Relaxed surfaces of Nb3PdNi8 (I4/mmm)

Miller indices refer to the conventional cell with roughly a = 3.6 Å, c = 22.4 Å. A slab's termination, or an adsorbate's site, needn't be the most stable one. Unless it was free, the lattice is the bulk crystal's, which may come from another functional.

A (116) slab with Nb6Pd18 beyond the crystal's formula (15 Nb, 24 Ni and 21 Pd atoms), relaxed in r2SCAN:
60
Lattice="5.1885 0 0 0 13.5559 0 0 0 23.3515" pbc="T T F"
Pd 1.31 4.011 6.376
Pd 3.879 4.011 6.376
Pd 0 6.215 6.892
Pd 1.294 8.483 7.295
Pd 3.895 8.483 7.295
Pd 0 10.829 7.307
Pd 0 1.945 7.445
Nb 2.594 6.182 7.406
Pd 1.298 13.164 7.48
Pd 3.89 13.164 7.48
Nb 2.594 2.003 7.647
Nb 2.594 10.811 7.646
Nb 0 4.415 8.874
Pd 2.594 4.511 9.375
Ni 1.256 6.807 9.436
Ni 3.932 6.807 9.436
Nb 0 9.178 9.514
Ni 2.594 9.18 9.54
Nb 0 0.085 9.745
Ni 2.594 0.125 9.743
Ni 1.309 2.262 9.69
Ni 3.88 2.262 9.69
Ni 1.31 11.405 9.691
Ni 3.879 11.405 9.691
Ni 1.267 5.431 11.505
Ni 3.921 5.431 11.505
Ni 0 7.666 11.547
Nb 2.594 7.613 11.552
Pd 0 3.13 11.676
Nb 2.594 3.13 11.676
Ni 1.283 9.908 11.676
Ni 3.905 9.908 11.676
Ni 1.267 0.829 11.847
Ni 3.921 0.829 11.847
Ni 0 12.15 11.805
Nb 2.594 12.203 11.8
Ni 2.594 6.135 13.609
Nb 0 6.175 13.606
Ni 1.309 3.998 13.662
Ni 3.88 3.998 13.662
Ni 1.31 8.411 13.661
Ni 3.879 8.411 13.661
Nb 0 10.638 13.838
Ni 2.594 10.636 13.812
Ni 1.256 13.009 13.916
Ni 3.932 13.009 13.916
Pd 2.594 1.749 13.977
Nb 0 1.845 14.477
Nb 2.594 4.257 15.704
Nb 2.594 9.005 15.706
Nb 2.594 0.079 15.946
Pd 0 4.316 15.906
Pd 1.298 6.652 15.872
Pd 3.89 6.652 15.872
Pd 0 8.987 16.044
Pd 1.294 11.333 16.057
Pd 3.895 11.333 16.057
Pd 0 0.046 16.46
Pd 1.31 2.249 16.975
Pd 3.879 2.249 16.975

A (116) slab (15 Nb, 40 Ni and 5 Pd atoms), relaxed in r2SCAN:
60
Lattice="5.1885 0 0 0 13.5559 0 0 0 23.3515" pbc="T T F"
Pd 0 6.123 7.194
Ni 1.231 3.763 7.442
Ni 3.958 3.763 7.442
Nb 2.594 6.204 7.432
Ni 0 1.53 7.486
Nb 2.594 1.521 7.527
Ni 1.263 8.436 7.516
Ni 3.926 8.436 7.516
Ni 0 10.656 7.518
Nb 2.594 10.643 7.561
Ni 1.238 12.869 7.567
Ni 3.951 12.869 7.567
Nb 0 4.636 9.422
Pd 2.594 4.607 9.493
Ni 1.294 6.9 9.534
Ni 3.895 6.9 9.534
Nb 0 9.173 9.546
Nb 0 0.088 9.578
Ni 2.594 0.072 9.572
Ni 1.31 2.286 9.558
Ni 3.879 2.286 9.558
Ni 2.594 9.153 9.551
Ni 1.31 11.378 9.628
Ni 3.879 11.378 9.628
Ni 0 7.665 11.647
Nb 2.594 7.655 11.637
Ni 1.289 0.822 11.696
Ni 3.899 0.822 11.696
Pd 0 3.13 11.676
Nb 2.594 3.13 11.676
Ni 1.289 5.438 11.655
Ni 3.899 5.438 11.655
Ni 1.294 9.908 11.676
Ni 3.895 9.908 11.676
Ni 0 12.151 11.705
Nb 2.594 12.161 11.714
Ni 1.31 8.438 13.724
Ni 3.879 8.438 13.724
Ni 1.31 3.974 13.793
Ni 3.879 3.974 13.793
Nb 0 6.172 13.774
Ni 2.594 6.189 13.779
Nb 0 10.644 13.806
Ni 2.594 10.664 13.8
Ni 1.294 12.916 13.818
Ni 3.895 12.916 13.818
Nb 0 1.624 13.929
Pd 2.594 1.653 13.858
Nb 2.594 4.739 15.825
Ni 1.238 6.948 15.784
Ni 3.951 6.948 15.784
Ni 0 9.16 15.833
Nb 2.594 9.173 15.79
Ni 1.263 11.38 15.836
Ni 3.926 11.38 15.836
Nb 2.594 0.056 15.92
Ni 1.231 2.497 15.909
Ni 3.958 2.497 15.909
Ni 0 4.73 15.866
Pd 0 0.137 16.157

A (116) slab with NbNi8Pd3 beyond the crystal's formula (13 Nb, 40 Ni and 7 Pd atoms), relaxed in r2SCAN:
60
Lattice="5.1885 0 0 0 13.5559 0 0 0 23.3515" pbc="T T F"
Pd 0 6.114 7.315
Pd 2.594 6.175 7.337
Nb 2.594 1.523 7.536
Ni 0 1.571 7.494
Ni 1.258 3.743 7.466
Ni 3.931 3.743 7.466
Ni 1.285 8.465 7.528
Ni 3.903 8.465 7.528
Ni 0 10.652 7.511
Nb 2.594 10.661 7.587
Ni 1.232 12.878 7.565
Ni 3.956 12.878 7.565
Pd 2.594 4.632 9.51
Nb 0 4.666 9.46
Nb 0 9.168 9.524
Nb 0 0.095 9.577
Ni 2.594 0.064 9.564
Ni 1.31 2.287 9.556
Ni 3.879 2.287 9.556
Ni 1.301 6.943 9.558
Ni 3.887 6.943 9.558
Ni 2.594 9.168 9.56
Ni 1.301 11.392 9.64
Ni 3.888 11.392 9.64
Ni 0 7.635 11.615
Nb 2.594 7.66 11.628
Ni 1.292 0.823 11.685
Ni 3.897 0.823 11.685
Pd 0 3.13 11.676
Nb 2.594 3.13 11.676
Ni 1.292 5.437 11.667
Ni 3.897 5.437 11.667
Ni 1.291 9.908 11.676
Ni 3.898 9.908 11.676
Ni 0 12.181 11.737
Nb 2.594 12.156 11.724
Ni 1.301 8.424 13.711
Ni 3.888 8.424 13.711
Pd 2.594 1.628 13.841
Ni 1.31 3.974 13.796
Ni 3.879 3.974 13.796
Nb 0 6.165 13.775
Ni 2.594 6.196 13.788
Nb 0 10.648 13.827
Ni 2.594 10.649 13.792
Ni 1.301 12.873 13.793
Ni 3.887 12.873 13.793
Nb 0 1.594 13.892
Nb 2.594 4.737 15.815
Ni 1.232 6.938 15.786
Ni 3.956 6.938 15.786
Ni 0 9.165 15.841
Nb 2.594 9.156 15.765
Ni 1.285 11.351 15.824
Ni 3.903 11.351 15.824
Ni 1.258 2.517 15.885
Ni 3.931 2.517 15.885
Ni 0 4.689 15.858
Pd 0 0.147 16.036
Pd 2.594 0.085 16.015

A (116) slab with NbNi10Pd beyond the crystal's formula (13 Nb, 42 Ni and 5 Pd atoms), relaxed in r2SCAN:
60
Lattice="5.1885 0 0 0 13.5559 0 0 0 23.3515" pbc="T T F"
Pd 0 6.122 7.33
Nb 2.594 1.528 7.536
Ni 0 1.58 7.49
Ni 1.262 3.769 7.475
Ni 3.927 3.769 7.475
Ni 2.594 6.208 7.532
Ni 1.299 8.42 7.546
Ni 3.89 8.42 7.546
Ni 0 10.629 7.509
Nb 2.594 10.638 7.582
Ni 1.233 12.871 7.562
Ni 3.955 12.871 7.562
Pd 2.594 4.636 9.502
Nb 0 4.666 9.464
Nb 0 9.161 9.526
Nb 0 0.094 9.569
Ni 2.594 0.065 9.558
Ni 1.311 2.288 9.556
Ni 3.877 2.288 9.556
Ni 1.304 6.932 9.568
Ni 3.884 6.932 9.568
Ni 2.594 9.163 9.567
Ni 1.301 11.385 9.63
Ni 3.888 11.385 9.63
Ni 0 7.64 11.629
Nb 2.594 7.662 11.64
Ni 1.293 0.823 11.68
Ni 3.896 0.823 11.68
Pd 0 3.13 11.676
Nb 2.594 3.13 11.676
Ni 1.293 5.438 11.672
Ni 3.896 5.438 11.672
Ni 1.289 9.908 11.676
Ni 3.899 9.908 11.676
Ni 0 12.176 11.723
Nb 2.594 12.155 11.712
Ni 1.301 8.431 13.721
Ni 3.888 8.431 13.721
Pd 2.594 1.624 13.849
Ni 1.311 3.972 13.796
Ni 3.877 3.972 13.796
Nb 0 6.166 13.782
Ni 2.594 6.196 13.793
Nb 0 10.656 13.826
Ni 2.594 10.653 13.784
Ni 1.304 12.884 13.784
Ni 3.884 12.884 13.784
Nb 0 1.594 13.887
Ni 2.594 0.053 15.819
Nb 2.594 4.733 15.816
Ni 1.233 6.945 15.79
Ni 3.955 6.945 15.79
Ni 0 9.187 15.843
Nb 2.594 9.178 15.769
Ni 1.299 11.396 15.806
Ni 3.89 11.396 15.806
Ni 1.262 2.491 15.876
Ni 3.927 2.491 15.876
Ni 0 4.68 15.861
Pd 0 0.139 16.021

A (116) slab with Nb2Ni16Pd6 beyond the crystal's formula (11 Nb, 40 Ni and 9 Pd atoms), relaxed in r2SCAN:
60
Lattice="5.1885 0 0 0 13.5559 0 0 0 23.3515" pbc="T T F"
Pd 0 6.165 7.342
Pd 2.594 6.174 7.353
Ni 0 1.584 7.485
Ni 1.254 3.771 7.471
Ni 3.934 3.771 7.471
Pd 2.594 10.677 7.533
Nb 2.594 1.556 7.557
Ni 1.305 8.457 7.582
Ni 3.883 8.457 7.582
Ni 0 10.658 7.581
Ni 1.27 12.912 7.559
Ni 3.919 12.912 7.559
Nb 0 0.09 9.539
Pd 2.594 4.628 9.516
Nb 0 4.694 9.478
Ni 2.594 0.087 9.565
Ni 1.304 2.297 9.562
Ni 3.885 2.297 9.562
Ni 1.293 6.936 9.583
Ni 3.895 6.936 9.583
Nb 0 9.17 9.555
Ni 2.594 9.176 9.598
Ni 1.312 11.435 9.635
Ni 3.877 11.435 9.635
Nb 2.594 7.683 11.626
Ni 1.292 0.826 11.675
Ni 3.896 0.826 11.675
Pd 0 3.13 11.676
Nb 2.594 3.13 11.676
Ni 1.292 5.434 11.677
Ni 3.896 5.434 11.677
Ni 0 7.661 11.669
Ni 1.29 9.908 11.676
Ni 3.899 9.908 11.676
Nb 2.594 12.133 11.726
Ni 0 12.155 11.682
Ni 1.312 8.381 13.717
Ni 3.877 8.381 13.717
Pd 2.594 1.633 13.835
Ni 1.304 3.963 13.79
Ni 3.885 3.963 13.79
Nb 0 6.17 13.813
Ni 2.594 6.174 13.787
Nb 0 10.646 13.796
Ni 2.594 10.64 13.754
Ni 1.293 12.88 13.768
Ni 3.895 12.88 13.768
Nb 0 1.566 13.874
Nb 2.594 4.704 15.795
Ni 1.27 6.905 15.792
Ni 3.919 6.905 15.792
Pd 2.594 9.139 15.818
Ni 0 9.158 15.771
Ni 1.305 11.359 15.77
Ni 3.883 11.359 15.77
Ni 1.254 2.489 15.88
Ni 3.934 2.489 15.88
Ni 0 4.676 15.866
Pd 0 0.096 16.009
Pd 2.594 0.086 15.998
